Relaxed surfaces of LaMgCo4 (F-43m)

Miller indices refer to the conventional cell with roughly a = 7.2 Å. A slab's termination, or an adsorbate's site, needn't be the most stable one. Unless it was free, the lattice is the bulk crystal's, which may come from another functional.

A (100) slab (24 Co, 6 La and 6 Mg atoms, net moment 34.3 μB), relaxed in r2SCAN:
36
Lattice="7.1509 0 0 0 7.1509 0 0 0 26.3664" pbc="T T F"
Mg 5.363 1.788 8.103
Co 2.794 0.979 9
Co 0.781 2.597 9
Co 6.196 4.342 8.994
Co 4.53 6.384 8.994
La 3.176 3.953 9.053
La 0.399 6.774 9.053
Co 4.527 0.964 10.571
Co 6.199 2.611 10.571
Co 0.847 4.419 10.663
Co 2.728 6.308 10.663
Mg 1.788 1.788 11.344
Mg 5.363 5.363 11.278
Co 6.382 0.788 12.215
Co 4.344 2.788 12.215
Co 2.669 4.462 12.233
Co 0.906 6.264 12.233
La 3.664 0 13.183
La 7.063 3.575 13.183
Co 0.906 0.887 14.133
Co 2.669 2.689 14.133
Co 4.344 4.363 14.152
Co 6.382 6.363 14.152
Mg 1.788 5.363 15.022
Mg 5.363 1.788 15.089
Co 2.728 0.843 15.704
Co 0.847 2.732 15.704
Co 6.199 4.54 15.796
Co 4.527 6.187 15.796
La 0.399 0.377 17.314
La 3.176 3.198 17.314
Co 4.53 0.767 17.373
Co 6.196 2.808 17.373
Co 0.781 4.554 17.366
Co 2.794 6.172 17.366
Mg 5.363 5.363 18.264

A (100) slab (24 Co, 6 La and 6 Mg atoms, net moment 33.4 μB), relaxed in r2SCAN with the first 12 atoms held:
36
Lattice="5.0565 0 0 0 10.1129 0 0 0 25.4746" pbc="T T F"
Co 1.261 2.528 11.395
Co 3.795 2.528 11.395
Co 1.261 7.585 11.395
Co 3.795 7.585 11.395
La 0 0 12.291
La 0 5.056 12.291
Co 2.528 1.261 13.187
Co 2.528 3.795 13.187
Co 2.528 6.318 13.187
Co 2.528 8.852 13.187
Mg 0 2.528 14.079
Mg 0 7.585 14.079
La 2.528 2.455 8.081
Co 1.261 5.056 8.114
Co 3.796 5.056 8.114
La 2.528 7.658 8.081
Co 1.212 0 8.292
Co 3.845 0 8.292
Co 0 3.756 9.535
Co 0 6.357 9.535
Co 0 1.443 9.709
Co 0 8.67 9.709
Mg 2.528 5.056 10.396
Mg 2.528 0 10.507
Co 1.224 0 14.763
Co 3.833 0 14.763
Co 1.342 5.056 14.946
Co 3.715 5.056 14.946
Co 0 1.391 16.369
La 2.528 1.992 16.444
La 2.528 8.121 16.444
Co 0 8.722 16.369
Co 0 3.865 16.523
Co 0 6.248 16.523
Mg 2.528 5.056 17.378
Mg 0 0 18.459

A (111) slab (24 Co, 6 La and 6 Mg atoms, net moment 34.5 μB), relaxed in r2SCAN with the first 14 atoms held:
36
Lattice="5.0565 0 0 0 8.7581 0 0 0 28.0258" pbc="T T F"
Co 2.528 1.46 11.949
Co 0 5.839 11.949
La 0 2.919 12.461
La 2.528 7.298 12.461
Co 1.267 0.731 14.008
Co 3.789 0.731 14.008
Co 2.528 2.916 14.008
Co 1.261 5.111 14.008
Co 3.795 5.111 14.008
Co 0 7.295 14.008
Mg 0 2.919 15.558
Mg 2.528 7.298 15.558
Co 0 0 16.077
Co 2.528 4.379 16.077
La 2.528 4.577 8.062
La 0 8.625 8.11
Co 0 2.944 8.277
Co 1.361 2.127 9.847
Co 3.695 2.127 9.847
Co 1.291 6.619 9.831
Co 3.765 6.619 9.831
Co 2.528 8.702 9.838
Co 0 4.575 9.862
Mg 2.528 4.378 11.261
Mg 0 8.755 11.271
La 2.528 1.451 16.645
La 0 5.851 16.648
Co 0 1.225 18.215
Co 1.367 3.688 18.263
Co 3.69 3.688 18.263
Co 2.528 5.863 18.256
Co 1.272 7.957 18.289
Co 3.784 7.957 18.289
Mg 2.528 1.45 19.729
Mg 0 5.738 19.699
Co 0 2.824 19.821

A (110) slab (20 Co, 5 La and 5 Mg atoms, net moment 29.5 μB), relaxed in r2SCAN:
30
Lattice="5.0565 0 0 0 7.1509 0 0 0 28.2869" pbc="T T F"
Co 0 2.928 8.145
La 0 6.838 8.427
Mg 2.528 1.942 8.957
Co 1.3 4.486 9.242
Co 3.756 4.486 9.242
Co 2.528 6.34 10.097
Co 0 2.435 10.337
Mg 0 5.507 11.432
Co 1.291 0.78 11.454
Co 3.766 0.78 11.454
La 2.528 3.572 11.633
Co 2.528 6.297 12.787
Co 0 2.698 12.922
Mg 2.528 1.771 14.143
Co 1.294 4.556 14.143
Co 3.762 4.556 14.143
La 0 7.139 14.143
Co 0 2.698 15.365
Co 2.528 6.297 15.5
La 2.528 3.572 16.654
Co 1.291 0.78 16.833
Co 3.766 0.78 16.833
Mg 0 5.507 16.855
Co 0 2.435 17.95
Co 2.528 6.34 18.19
Co 1.3 4.486 19.045
Co 3.756 4.486 19.045
Mg 2.528 1.942 19.33
La 0 6.838 19.86
Co 0 2.928 20.142

A (311) slab (40 Co, 10 La and 10 Mg atoms, net moment 58.4 μB), relaxed in r2SCAN with the first 18 atoms held:
60
Lattice="8.7581 0 0 2.9194 9.6824 0 0 0 26.4204" pbc="T T F"
Mg 5.839 0.88 11.323
Mg 7.298 5.721 11.323
Co 1.456 2.202 12.132
Co 2.916 7.043 12.132
La 5.839 3.521 12.94
La 7.298 8.362 12.94
Co 3.651 1.54 13.213
Co 8.03 1.543 13.208
Co 8.758 3.958 13.208
Co 5.111 6.381 13.213
Co 9.49 6.384 13.208
Co 10.218 8.799 13.208
Mg 2.919 4.401 13.479
Mg 4.379 9.242 13.479
Co 5.835 0.881 14.288
Co 7.295 5.722 14.288
La 1.46 2.201 15.096
La 2.919 7.042 15.096
Co 10.133 4.859 8.052
La 6.192 6.007 8.177
La 4.694 1.31 8.26
Mg 1.469 2.238 8.92
Mg 2.951 6.993 8.94
Co 3.627 4.19 9.012
Co 8.089 4.179 9.021
Co 8.816 6.591 9.025
Co 7.284 1.888 9.185
Co 5.394 8.943 9.163
Co 9.462 8.935 9.17
Co 5.883 3.54 9.942
Co 7.394 8.3 9.952
La 3.037 9.652 10.687
La 1.553 4.811 10.788
Co 3.731 2.793 10.934
Co 4.503 5.296 10.908
Co 3.022 0.582 10.97
Co 5.115 7.518 10.958
Co 8.099 2.815 11.169
Co 9.581 7.706 11.175
Co 7.866 0.252 15.289
Co 9.325 5.123 15.298
Co 3.73 0.246 15.496
Co 4.425 2.505 15.484
Co 5.198 5.109 15.498
Co 5.883 7.381 15.488
Mg 7.222 3.113 15.632
Mg 8.657 7.91 15.706
Co 2.993 4.366 16.64
Co 4.299 9.296 16.613
Co 10.248 6.139 17.222
Co 10.926 8.517 17.231
Co 8.721 1.356 17.283
Co 5.121 3.735 17.34
Co 9.527 3.754 17.303
Co 6.345 8.622 17.341
La 5.952 0.734 17.837
Mg 2.698 1.807 17.902
Mg 4.168 6.651 17.892
La 7.446 5.743 17.961
Co 7.372 3.225 18.111

A (331) slab (28 Co, 7 La and 7 Mg atoms, net moment 40.7 μB), relaxed in r2SCAN with the first 15 atoms held:
42
Lattice="5.0565 0 0 2.5282 11.0203 0 0 0 26.921" pbc="T T F"
Co 1.261 1.452 11.923
Co 3.795 1.452 11.923
Co 2.528 6.959 11.927
Mg 2.528 9.86 12.539
Co 5.056 3.477 12.742
La 5.056 8.12 12.949
Co 1.267 5.512 13.564
Co 3.789 5.512 13.564
Co 5.056 11.019 13.567
Mg 2.528 2.9 14.179
Co 2.528 7.538 14.382
La 5.056 1.16 14.59
Co 5.056 4.059 15.208
Co 3.795 9.572 15.204
Co 6.318 9.572 15.204
La 5.056 6.877 7.738
Co 5.055 2.778 8.019
Co 1.303 4.514 8.735
Co 3.751 4.514 8.734
Mg 2.527 1.845 8.95
Co 5.055 9.678 9.059
La 2.527 10.753 9.214
Co 2.527 6.441 9.36
Co 5.055 2.673 10.227
Co 3.745 8.275 10.319
Co 6.366 8.275 10.319
Mg 5.056 5.866 10.779
Co 5.056 10.581 11.143
La 2.527 4.038 11.262
Mg 5.057 7.175 15.895
Co 2.528 0.432 16.077
La 2.529 5.299 16.227
Co 1.204 2.712 16.898
Co 3.853 2.712 16.898
Co 2.528 8.34 16.889
Mg 5.056 0.256 17.578
Co 5.057 4.664 17.788
Co 2.528 1.333 18.156
Co 3.739 6.683 18.214
Co 6.374 6.683 18.214
La 5.056 9.161 18.467
Mg 2.528 4.078 19.034
